Relaxed structures: Bi(0001) on Ga2O3(100) (β-gallia structure)

The metal film is strained to fit the substrate, and the learned potential PET-MAD placed it. DFT then relaxed the substrate's upper half and the film's two nearest planes, with the rest of the film rigid.

The substrate's slab alone (48 Ga and 72 O atoms), relaxed in r2SCAN+rVV10:
120
Lattice="-9.0968 0 0 -3.0323 -11.5884 0 0 0 34.205" pbc="T T F"
O -9.095 -8.475 5.521
O -6.063 -8.475 5.521
O -3.031 -8.475 5.521
O -9.098 -5.966 5.5
O -6.066 -5.966 5.5
O -3.034 -5.966 5.5
O -9.095 -2.681 5.521
O -6.063 -2.681 5.521
O -3.031 -2.681 5.521
O -9.098 -0.172 5.5
O -6.066 -0.172 5.5
O -3.034 -0.172 5.5
Ga -10.614 -7.218 5.765
Ga -7.582 -7.218 5.765
Ga -4.549 -7.218 5.765
Ga -7.582 -1.424 5.765
Ga -4.549 -1.424 5.765
Ga -1.517 -1.424 5.765
Ga -9.096 -10.123 6.404
Ga -6.063 -10.123 6.404
Ga -3.031 -10.123 6.404
Ga -9.096 -4.329 6.404
Ga -6.063 -4.329 6.404
Ga -3.031 -4.329 6.404
O -10.612 -10.132 7.475
O -7.58 -10.132 7.475
O -4.548 -10.132 7.475
O -7.58 -4.338 7.475
O -4.548 -4.338 7.475
O -1.515 -4.338 7.475
O -10.612 -7.186 7.658
O -7.58 -7.186 7.658
O -4.548 -7.186 7.658
O -7.58 -1.391 7.658
O -4.548 -1.391 7.658
O -1.515 -1.391 7.658
Ga -9.096 -7.222 8.669
Ga -6.064 -7.222 8.669
Ga -3.031 -7.222 8.669
Ga -9.096 -1.428 8.669
Ga -6.064 -1.428 8.669
Ga -3.031 -1.428 8.669
Ga -10.613 -10.033 9.451
Ga -7.581 -10.033 9.451
Ga -4.548 -10.033 9.451
O -9.097 -8.825 9.529
O -6.064 -8.825 9.529
O -3.032 -8.825 9.529
Ga -7.581 -4.239 9.451
Ga -4.548 -4.239 9.451
Ga -1.516 -4.239 9.451
O -9.097 -3.031 9.529
O -6.064 -3.031 9.529
O -3.032 -3.031 9.529
O -9.097 -11.43 9.618
O -6.064 -11.43 9.618
O -3.032 -11.43 9.618
O -9.097 -5.636 9.618
O -6.064 -5.636 9.618
O -3.032 -5.636 9.618
O -10.614 -10.258 11.445
O -7.582 -10.258 11.445
O -4.55 -10.258 11.445
O -7.582 -4.464 11.445
O -4.55 -4.464 11.445
O -1.517 -4.464 11.445
O -10.615 -7.041 11.51
O -7.583 -7.041 11.51
O -4.55 -7.041 11.51
O -7.582 -1.247 11.51
O -4.55 -1.247 11.51
O -1.518 -1.247 11.51
Ga -9.099 -5.84 11.637
Ga -6.066 -5.84 11.637
Ga -3.034 -5.84 11.637
Ga -9.099 -0.046 11.637
Ga -6.066 -0.046 11.637
Ga -3.034 -0.046 11.637
Ga -10.614 -8.65 12.362
Ga -7.582 -8.65 12.362
Ga -4.55 -8.65 12.362
Ga -7.582 -2.856 12.362
Ga -4.55 -2.856 12.362
Ga -1.517 -2.856 12.362
O -9.098 -8.686 13.379
O -6.066 -8.686 13.379
O -3.034 -8.686 13.379
O -9.098 -2.892 13.379
O -6.066 -2.892 13.379
O -3.034 -2.892 13.379
O -9.1 -11.544 13.585
O -6.067 -11.544 13.585
O -3.035 -11.544 13.585
O -9.1 -5.75 13.585
O -6.067 -5.75 13.585
O -3.035 -5.75 13.585
Ga -10.616 -11.556 14.648
Ga -7.584 -11.556 14.648
Ga -4.551 -11.556 14.648
Ga -7.584 -5.762 14.648
Ga -4.551 -5.762 14.648
Ga -1.519 -5.762 14.648
Ga -9.099 -8.667 15.269
Ga -6.067 -8.667 15.269
Ga -3.035 -8.667 15.269
Ga -9.099 -2.872 15.269
Ga -6.067 -2.872 15.269
Ga -3.035 -2.872 15.269
O -10.615 -9.917 15.533
O -7.583 -9.917 15.533
O -4.551 -9.917 15.533
O -10.615 -7.411 15.514
O -7.583 -7.411 15.514
O -4.551 -7.411 15.514
O -7.583 -4.123 15.533
O -4.551 -4.123 15.533
O -1.519 -4.123 15.533
O -7.583 -1.617 15.514
O -4.551 -1.617 15.514
O -1.519 -1.617 15.514

The strained film alone (36 Bi atoms), relaxed in r2SCAN+rVV10:
36
Lattice="-9.0968 0 0 -3.0323 -11.5884 0 0 0 34.205" pbc="T T F"
Bi -10.265 -11.118 17.71
Bi -5.717 -11.119 17.71
Bi -7.739 -7.256 17.71
Bi -3.19 -7.256 17.71
Bi -9.76 -3.393 17.71
Bi -5.212 -3.393 17.71
Bi -10.055 -8.535 19.329
Bi -5.507 -8.535 19.329
Bi -7.528 -4.672 19.329
Bi -2.98 -4.672 19.329
Bi -5.001 -0.809 19.329
Bi -0.453 -0.809 19.329
Bi -7.676 -9.761 21.84
Bi -3.127 -9.761 21.84
Bi -9.697 -5.898 21.84
Bi -5.149 -5.898 21.84
Bi -7.17 -2.036 21.84
Bi -2.622 -2.036 21.84
Bi -10.034 -11.049 23.452
Bi -5.486 -11.049 23.452
Bi -7.507 -7.186 23.452
Bi -2.959 -7.186 23.452
Bi -9.529 -3.323 23.452
Bi -4.98 -3.323 23.452
Bi -9.866 -8.474 25.851
Bi -5.317 -8.474 25.851
Bi -7.339 -4.611 25.851
Bi -2.79 -4.611 25.851
Bi -4.812 -0.748 25.851
Bi -0.263 -0.748 25.851
Bi -7.676 -9.761 27.464
Bi -3.127 -9.761 27.464
Bi -9.697 -5.898 27.464
Bi -5.149 -5.898 27.464
Bi -7.17 -2.036 27.464
Bi -2.622 -2.036 27.464
